Relaxed structures: Pnma YCuS2(100) on F-43m InP(110)

5 cells of YCuS2(100) on 5 of InP(110), with [011] along [1-1-2]; the film is strained by +3.0% and −2.9% in the plane and +0.0% along its normal. The learned potential PET-MAD placed the film on the substrate, for up to three pairs of terminations. DFT then relaxed up to 6 Å on each side of the interface, with the rest of the substrate held and the rest of the film rigid, and the same atoms of each slab alone.

The strained slab of Pnma YCuS2(100) alone (30 Cu, 60 S and 30 Y atoms), relaxed in r2SCAN+rVV10:
120
Lattice="4.162 5.886 0 -12.4861 11.772 0 0 0 32" pbc="T T F"
S 2.622 4.542 6.569
S -4.869 5.719 6.569
S 0.958 8.074 6.569
S -6.534 9.251 6.569
S -8.2 12.782 6.569
Y -2.836 4.525 7.634
Y 2.991 6.88 7.635
Y -4.501 8.057 7.634
Y -6.166 11.588 7.634
Y -7.831 15.12 7.635
Cu 1.806 4.212 8.668
Cu -5.684 5.388 8.669
Cu 0.142 7.742 8.668
Cu -7.349 8.919 8.669
Cu -9.014 12.451 8.669
S -0.422 3.451 8.759
S -2.087 6.983 8.759
S -3.751 10.514 8.759
S -11.243 11.691 8.76
S -5.417 14.046 8.759
Cu 1.112 2 9.908
S -4.141 3.938 9.889
Cu -0.552 5.531 9.908
S 1.686 6.293 9.889
S -5.806 7.47 9.889
Cu -2.218 9.063 9.907
Cu -9.709 10.24 9.908
S -7.471 11.001 9.889
Cu -3.883 12.595 9.907
S -9.136 14.533 9.889
Y -1.852 2.824 11.108
Y -3.517 6.355 11.108
Y -5.181 9.887 11.108
Y -6.846 13.419 11.108
Y -8.511 16.95 11.108
S 0.366 1.708 12.042
S -1.299 5.24 12.042
S -2.963 8.771 12.042
S -10.455 9.949 12.042
S -4.628 12.303 12.042
S 2.446 4.651 13.267
S -5.046 5.828 13.267
S 0.781 8.183 13.267
S -6.71 9.36 13.267
S -8.375 12.892 13.267
Y 0.216 5.768 14.207
Y -7.276 6.945 14.207
Y -1.449 9.3 14.207
Y -8.941 10.477 14.207
Y -10.605 14.009 14.207
Cu -2.544 2.58 15.371
Cu 3.283 4.935 15.371
Cu -4.209 6.112 15.371
Cu -5.873 9.644 15.371
Cu -7.538 13.175 15.371
S -0.337 3.385 15.492
S -2.002 6.917 15.492
S -3.667 10.449 15.492
S -11.158 11.626 15.492
S -5.332 13.98 15.492
S -4.141 4.042 16.513
S 1.686 6.396 16.513
S -5.806 7.574 16.513
S -7.471 11.105 16.513
S -9.136 14.637 16.513
Cu -0.268 1.312 16.637
Cu -1.932 4.843 16.637
Cu -3.597 8.375 16.637
Cu -5.262 11.907 16.637
Cu -6.927 15.438 16.637
Y 1.128 4.014 17.795
Y -0.537 7.546 17.795
Y -8.028 8.723 17.795
Y -2.201 11.078 17.795
Y -9.693 12.255 17.795
S 0.565 1.603 18.741
S -1.099 5.134 18.741
S -2.764 8.666 18.741
S -10.256 9.843 18.741
S -4.429 12.197 18.741
S 2.645 4.546 19.96
S -4.846 5.723 19.96
S 0.981 8.077 19.96
S -6.511 9.254 19.96
S -8.176 12.786 19.96
Y -0.966 1.076 20.894
Y -2.631 4.607 20.894
Y -4.296 8.139 20.894
Y -5.961 11.671 20.894
Y -7.625 15.202 20.894
S -0.353 3.491 22.118
Cu 1.872 4.255 22.093
Cu -5.62 5.432 22.093
S -2.018 7.023 22.118
Cu 0.207 7.786 22.093
Cu -7.284 8.964 22.093
S -3.682 10.555 22.118
S -11.174 11.732 22.118
Cu -8.949 12.495 22.093
S -5.347 14.086 22.118
S -4.056 3.99 23.224
S 1.771 6.344 23.224
S -5.721 7.521 23.224
S -7.386 11.053 23.224
S -9.051 14.584 23.224
Cu 1.21 2.026 23.36
Cu -0.455 5.557 23.36
Cu -2.119 9.089 23.36
Cu -9.611 10.266 23.36
Cu -3.784 12.62 23.36
Y -1.649 2.906 24.369
Y -3.314 6.438 24.369
Y -4.979 9.97 24.369
Y -6.643 13.501 24.369
Y -8.308 17.033 24.369
S 0.374 1.712 25.444
S -1.291 5.244 25.444
S -2.955 8.776 25.444
S -10.447 9.953 25.444
S -4.62 12.307 25.444
